Relaxed point defects in MgCd7Te8 (F-43m)

Each is one defect in a periodic cell, named by the atoms that it adds and removes. Nearby atoms may have rearranged, and its site needn't be the most stable one. Unless it was free, the lattice is the bulk crystal's, which may come from another functional.

Ge in place of one Cd atom (Cd27GeMg4Te32, charge +2), relaxed in r2SCAN+rVV10:
64
Lattice="0 13.0135 0 -13.0135 0 0 0 0 13.0135" pbc="T T T"
Cd -9.771 3.242 0.005
Cd -3.246 3.239 0.002
Cd -0.006 6.515 0
Cd -9.771 9.762 -0.001
Cd -6.501 13.01 0.002
Te -11.406 1.612 1.607
Te -4.888 1.653 1.65
Te -8.102 4.91 1.574
Te -1.65 4.892 1.647
Te -11.361 8.127 1.65
Te -4.898 8.125 1.586
Te -8.122 11.361 1.646
Te -1.6 11.415 1.594
Cd -9.771 -0.001 3.239
Cd -6.587 3.247 3.237
Cd -0.002 3.244 3.246
Cd -9.775 6.419 3.232
Cd -3.249 6.583 3.235
Cd -6.436 9.768 3.246
Cd -0.008 9.773 3.237
Cd -3.243 13.006 3.236
Te -8.113 1.596 4.893
Te -1.653 1.652 4.881
Te -11.413 4.893 4.899
Te -1.595 8.118 4.889
Te -11.36 11.363 4.879
Te -4.893 11.419 4.893
Te -4.98 4.989 4.976
Te -8.027 8.028 4.973
Cd -9.779 3.223 6.439
Cd -3.248 9.763 6.434
Mg -6.495 0.009 6.495
Mg -13.005 6.518 6.491
Ge -6.512 6.501 6.508
Cd -0.005 13.008 6.498
Cd -3.238 3.241 6.584
Cd -9.771 9.775 6.58
Te -8.035 4.972 8.031
Te -4.981 8.029 8.024
Te -11.369 1.64 8.131
Te -4.899 1.6 8.114
Te -1.579 4.91 8.097
Te -11.417 8.117 8.111
Te -8.1 11.429 8.097
Te -1.651 11.361 8.12
Cd -6.439 3.234 9.782
Cd -0.014 3.241 9.768
Cd -3.237 6.42 9.767
Cd -9.784 6.566 9.768
Cd -6.59 9.768 9.768
Cd -0.002 9.766 9.77
Cd -9.768 12.995 9.767
Cd -3.249 13.009 9.767
Te -8.131 1.643 11.364
Te -1.615 1.607 11.4
Te -11.371 4.882 11.364
Te -4.898 4.897 11.415
Te -8.123 8.108 11.408
Te -1.653 8.126 11.355
Te -11.404 11.399 11.403
Te -4.89 11.362 11.354
Mg -13.007 0.008 13.003
Mg -6.498 6.519 13
Cd -3.241 9.776 13.011

Ge in place of one Cd atom (Cd55GeMg8Te64), relaxed in r2SCAN+rVV10:
128
Lattice="-13.0135 0 13.0135 0 13.0135 13.0135 -13.0135 13.0135 0" pbc="T T T"
Cd -9.766 9.76 0.006
Cd 0.001 3.251 3.252
Cd -9.766 13.024 3.261
Te -4.882 4.878 4.879
Te -8.134 8.129 4.883
Te -11.39 11.377 4.881
Te -14.644 14.637 4.884
Cd -3.262 3.252 6.515
Cd -6.509 6.504 6.51
Cd -16.255 9.777 6.501
Cd -9.767 9.754 6.517
Cd -13.002 13.022 6.508
Mg -6.503 12.991 6.508
Mg -13.021 19.507 6.508
Te -8.141 4.876 8.14
Te -11.416 8.101 8.114
Te -4.885 8.132 8.135
Te -14.634 11.395 8.137
Te -8.12 11.391 8.119
Te -17.925 14.615 8.114
Te -11.385 14.644 8.132
Te -14.636 17.909 8.12
Cd -9.772 0.004 9.773
Cd -16.274 6.516 9.757
Cd -9.764 6.521 9.764
Cd -3.26 6.507 9.766
Cd -19.545 9.778 9.786
Cd -13.006 9.763 9.756
Cd -6.521 9.755 9.768
Cd -0.008 9.764 9.77
Cd -16.265 13.035 9.756
Cd -9.755 13.015 9.753
Cd -3.259 13.025 9.769
Cd -19.519 16.266 9.762
Cd -13.024 16.273 9.755
Cd -9.784 19.566 9.78
Te -11.39 4.873 11.389
Te -14.638 8.132 11.387
Te -8.115 8.101 11.419
Te -17.887 11.391 11.386
Te -11.397 11.402 11.395
Te -4.881 11.377 11.39
Te -21.152 14.64 11.397
Te -14.611 14.616 11.404
Te -8.129 14.644 11.382
Te -17.915 17.903 11.406
Te -11.387 17.89 11.385
Te -14.65 21.146 11.398
Cd -13.016 6.504 13.014
Cd -16.271 9.759 13.017
Cd -9.76 9.766 13.004
Cd -19.522 13.007 13.013
Mg -13.009 13.001 13.007
Cd -6.506 13.025 13.002
Cd -22.784 16.266 13.031
Cd -16.259 16.265 12.997
Cd -9.754 16.274 13.016
Cd -3.254 16.264 13.011
Mg -19.531 19.494 13.02
Cd -13.002 19.52 13.003
Mg -6.504 19.503 13.021
Cd -16.284 22.766 13.038
Mg -13.023 26.003 13.029
Te -14.646 4.879 14.645
Te -17.916 8.109 14.618
Te -11.388 8.132 14.638
Te -21.151 11.385 14.648
Te -14.622 11.398 14.616
Te -8.135 11.395 14.633
Te -24.43 14.609 14.625
Te -17.887 14.626 14.625
Te -11.404 14.619 14.606
Te -4.883 14.637 14.646
Te -21.141 17.9 14.642
Te -14.624 17.884 14.622
Te -8.119 17.906 14.634
Te -17.932 21.111 14.625
Te -14.637 24.403 14.641
Te -11.396 21.145 14.65
Cd -16.237 19.535 16.235
Cd -16.269 6.524 16.269
Cd -9.762 6.514 16.275
Cd -19.515 9.759 16.265
Cd -13.026 9.76 16.264
Cd -6.504 9.773 16.256
Cd -16.263 13.008 16.261
Cd -9.759 13.036 16.259
Cd -19.526 16.241 16.252
Cd -13 16.265 16.256
Cd -6.52 16.263 16.276
Cd -9.766 19.517 16.271
Cd -13.039 22.76 16.287
Cd -16.279 26.017 16.279
Te -17.828 17.841 17.824
Te -14.619 8.111 17.919
Te -17.905 11.396 17.905
Te -11.391 11.392 17.881
Te -21.12 14.611 17.923
Te -14.625 14.625 17.885
Te -8.115 14.61 17.925
Te -24.421 17.91 17.908
Te -11.406 17.9 17.913
Te -14.626 21.107 17.935
Te -21.157 21.176 17.906
Te -17.922 24.413 17.92
Cd -16.266 9.761 19.515
Cd -9.791 9.782 19.54
Cd -13.013 13.009 19.522
Cd -16.253 16.243 19.522
Cd -22.773 16.269 19.501
Cd -9.762 16.265 19.516
Ge -19.505 19.478 19.511
Mg -13.017 19.492 19.532
Mg -19.532 26.012 19.533
Te -17.918 14.613 21.123
Te -14.64 17.898 21.141
Te -24.442 21.13 21.127
Te -21.148 24.416 21.146
Te -14.647 11.387 21.153
Te -11.396 14.639 21.153
Te -21.204 17.882 21.196
Te -17.9 21.185 21.158
Cd -19.505 16.274 22.766
Cd -13.032 16.263 22.785
Te -14.621 14.606 24.436
Te -17.906 17.91 24.416
Te -21.125 21.123 24.442
Te -24.422 24.409 24.426

Ge in place of one Cd atom (Cd55GeMg8Te64, charge +1, atomic moments summing to 0.6 μB), relaxed in r2SCAN+rVV10:
128
Lattice="-13.0135 0 13.0135 0 13.0135 13.0135 -13.0135 13.0135 0" pbc="T T T"
Mg -6.507 6.504 0.018
Cd -9.771 13.004 3.247
Cd -3.264 6.513 3.259
Cd -6.503 9.753 3.259
Cd -13.021 16.25 3.25
Te -4.883 4.873 4.881
Te -8.137 8.128 4.881
Te -11.391 11.375 4.887
Te -14.649 14.631 4.89
Mg -6.506 0.017 6.508
Cd -9.758 3.258 6.498
Cd -3.26 3.257 6.518
Mg -12.992 6.504 6.504
Cd -6.507 6.507 6.504
Mg -0.021 6.501 6.503
Cd -9.756 9.756 6.517
Cd -3.261 9.753 6.498
Cd -13.014 13.011 6.512
Mg -6.502 12.99 6.505
Te -8.134 4.879 8.129
Te -11.404 8.116 8.115
Te -4.884 8.129 8.133
Te -14.652 11.374 8.148
Te -8.118 11.403 8.114
Te -17.912 14.623 8.118
Te -11.372 14.648 8.141
Te -14.626 17.908 8.116
Cd -6.503 3.258 9.755
Cd -9.757 6.515 9.752
Cd -3.259 6.497 9.753
Cd -12.995 9.761 9.762
Cd -6.52 9.757 9.752
Cd -0.008 9.762 9.767
Cd -16.271 13.032 9.765
Cd -9.755 13 9.76
Cd -3.251 13.01 9.768
Cd -13.031 16.269 9.758
Te -11.385 4.879 11.38
Te -14.647 8.139 11.384
Te -8.118 8.115 11.401
Te -17.889 11.373 11.382
Te -11.4 11.407 11.408
Te -4.89 11.378 11.387
Te -21.143 14.635 11.382
Te -14.619 14.622 11.41
Te -8.138 14.654 11.375
Te -17.91 17.907 11.398
Te -11.374 17.885 11.37
Te -14.649 21.137 11.389
Cd -9.772 3.239 13.01
Cd -13.012 6.5 13.017
Mg -6.507 6.504 12.988
Cd -16.27 9.761 13.036
Cd -9.759 9.759 13.002
Cd -3.253 9.764 13.018
Cd -19.522 13.015 13.018
Mg -13.011 13.014 13.012
Cd -6.511 13.014 13.014
Cd -16.27 16.27 13.001
Cd -9.759 16.273 13.026
Cd -3.25 16.252 13.022
Cd -13.015 19.514 13.01
Cd -9.773 22.771 13.016
Mg -13.015 26.016 13.013
Te -14.644 4.879 14.647
Te -17.914 8.114 14.624
Te -21.144 11.376 14.639
Te -14.622 11.411 14.621
Te -24.422 14.614 14.621
Te -11.407 14.626 14.616
Te -21.129 17.913 14.607
Te -8.118 17.91 14.624
Te -17.927 21.122 14.615
Te -11.393 21.134 14.646
Te -14.627 24.412 14.625
Te -11.377 8.134 14.655
Te -8.141 11.374 14.655
Te -4.889 14.632 14.65
Te -17.89 14.652 14.653
Te -14.654 17.889 14.651
Cd -13.036 9.76 16.267
Cd -16.273 13 16.267
Cd -9.762 13.035 16.265
Cd -19.572 16.256 16.251
Cd -13.002 16.272 16.265
Cd -6.522 16.272 16.271
Cd -22.793 19.463 16.251
Cd -9.757 19.51 16.269
Cd -16.261 19.562 16.253
Cd -19.49 22.781 16.264
Cd -13.024 22.773 16.264
Cd -16.267 26.016 16.267
Te -14.627 8.112 17.909
Te -17.909 11.396 17.905
Te -11.38 11.377 17.882
Te -21.123 14.604 17.913
Te -8.116 14.622 17.913
Te -14.655 14.652 17.884
Te -24.429 17.904 17.916
Te -17.921 17.916 17.918
Te -11.401 17.907 17.906
Te -21.127 21.109 17.93
Te -14.62 21.118 17.924
Te -17.92 24.415 17.924
Cd -13.018 13.016 19.516
Cd -22.783 16.246 19.477
Ge -19.512 19.521 19.525
Cd -16.256 22.783 19.493
Cd -9.781 9.781 19.564
Cd -16.252 16.253 19.565
Te -14.644 11.382 21.139
Te -17.917 14.613 21.123
Te -11.385 14.636 21.139
Te -21.116 17.925 21.112
Te -14.611 17.914 21.125
Te -24.434 21.123 21.118
Te -17.922 21.121 21.136
Te -21.124 24.423 21.124
Cd -9.77 13.009 22.779
Cd -19.477 16.259 22.786
Cd -13.016 16.254 22.779
Cd -16.243 19.471 22.796
Cd -22.791 19.56 22.777
Cd -19.574 22.792 22.8
Te -14.622 14.615 24.422
Te -17.91 17.911 24.431
Te -21.129 21.116 24.429
Te -24.418 24.41 24.415

Ge in place of one Cd atom (Cd27GeMg4Te32, charge +2), relaxed in HSE06:
64
Lattice="0 13.0135 0 -13.0135 0 0 0 0 13.0135" pbc="T T T"
Cd -9.771 3.243 0.004
Cd -3.246 3.239 0.002
Cd -0.005 6.51 0
Cd -9.772 9.762 0.001
Cd -6.504 13.01 0.001
Te -11.406 1.612 1.608
Te -4.888 1.652 1.648
Te -8.101 4.912 1.574
Te -1.651 4.889 1.646
Te -11.363 8.125 1.648
Te -4.899 8.122 1.588
Te -8.125 11.362 1.646
Te -1.597 11.416 1.593
Cd -6.589 3.243 3.233
Cd -0.004 3.243 3.246
Cd -9.778 6.417 3.229
Cd -3.244 6.581 3.234
Cd -6.438 9.771 3.243
Cd -0.005 9.774 3.238
Cd -9.773 13.011 3.24
Cd -3.242 13.008 3.237
Te -8.114 1.595 4.894
Te -1.65 1.65 4.882
Te -11.416 4.895 4.901
Te -1.593 8.116 4.891
Te -11.362 11.365 4.881
Te -4.896 11.42 4.895
Te -4.988 4.997 4.984
Te -8.02 8.018 4.984
Cd -9.783 3.223 6.438
Cd -3.244 9.767 6.434
Mg -6.496 0.01 6.493
Mg -13.003 6.519 6.491
Ge -6.512 6.5 6.503
Cd -0.004 13.009 6.499
Cd -3.234 3.238 6.584
Cd -9.774 9.778 6.58
Te -8.026 4.984 8.02
Te -4.994 8.018 8.014
Te -11.369 1.641 8.13
Te -4.901 1.598 8.111
Te -1.578 4.912 8.095
Te -11.416 8.115 8.108
Te -8.1 11.431 8.095
Te -1.65 11.362 8.119
Cd -6.44 3.23 9.783
Cd -0.012 3.241 9.767
Cd -3.234 6.42 9.77
Cd -9.786 6.568 9.773
Cd -6.592 9.774 9.771
Cd -0.003 9.766 9.768
Cd -9.77 12.997 9.767
Cd -3.248 13.008 9.766
Te -8.133 1.643 11.364
Te -1.613 1.606 11.4
Te -11.371 4.881 11.363
Te -4.9 4.898 11.416
Te -8.119 8.108 11.41
Te -1.65 8.127 11.357
Te -11.405 11.399 11.403
Te -4.889 11.364 11.356
Mg -13.005 0.009 13.002
Mg -6.497 6.52 13
Cd -3.241 9.775 13.011

Ge in place of one Cd atom (Cd27GeMg4Te32, charge +1, atomic moments summing to 0.6 μB), relaxed in HSE06:
64
Lattice="0 13.0135 0 -13.0135 0 0 0 0 13.0135" pbc="T T T"
Cd -6.502 0.006 -0.001
Cd -3.248 3.244 0
Cd -13.006 6.51 -0.001
Cd -3.248 9.769 0.007
Te -11.402 1.616 1.6
Te -4.88 1.639 1.64
Te -8.104 4.909 1.579
Te -1.632 4.888 1.63
Te -11.375 8.134 1.639
Te -4.9 8.12 1.601
Te -8.126 11.38 1.629
Te -1.597 11.418 1.593
Cd -9.769 0.001 3.239
Cd -6.556 3.249 3.234
Cd -0.001 3.246 3.246
Cd -9.774 6.451 3.232
Cd -3.257 6.536 3.244
Cd -0.016 9.766 3.246
Cd -3.251 12.996 3.246
Cd -6.482 9.76 3.253
Te -8.112 1.601 4.889
Te -1.638 1.635 4.874
Te -11.409 4.894 4.896
Te -4.923 4.908 4.919
Te -8.11 8.086 4.916
Te -1.61 8.114 4.893
Te -11.377 11.379 4.873
Te -4.897 11.402 4.899
Cd -13.01 0.004 6.499
Mg -6.495 0.007 6.492
Cd -9.763 3.239 6.464
Cd -3.237 3.242 6.545
Mg -13.006 6.518 6.489
Ge -6.49 6.524 6.493
Cd -9.771 9.777 6.542
Cd -3.249 9.76 6.483
Te -11.368 1.639 8.128
Te -4.897 1.607 8.108
Te -8.068 4.939 8.064
Te -1.59 4.912 8.096
Te -11.409 8.119 8.106
Te -4.917 8.091 8.113
Te -8.098 11.418 8.095
Te -1.629 11.382 8.127
Cd -9.767 6.54 9.75
Cd -3.251 0.003 9.762
Cd -6.466 3.251 9.763
Cd -0.008 3.251 9.757
Cd -3.229 6.458 9.775
Cd -13.009 9.764 9.766
Cd -6.552 9.776 9.774
Cd -9.757 12.999 9.757
Te -8.126 1.641 11.364
Te -1.606 1.612 11.397
Te -11.372 4.886 11.363
Te -4.894 4.9 11.408
Te -8.118 8.111 11.401
Te -1.631 8.134 11.379
Te -11.397 11.405 11.401
Te -4.88 11.382 11.374
Mg -13.003 0.009 13
Cd -9.763 3.248 13.008
Mg -6.497 6.52 12.999
Cd -9.765 9.758 13.011
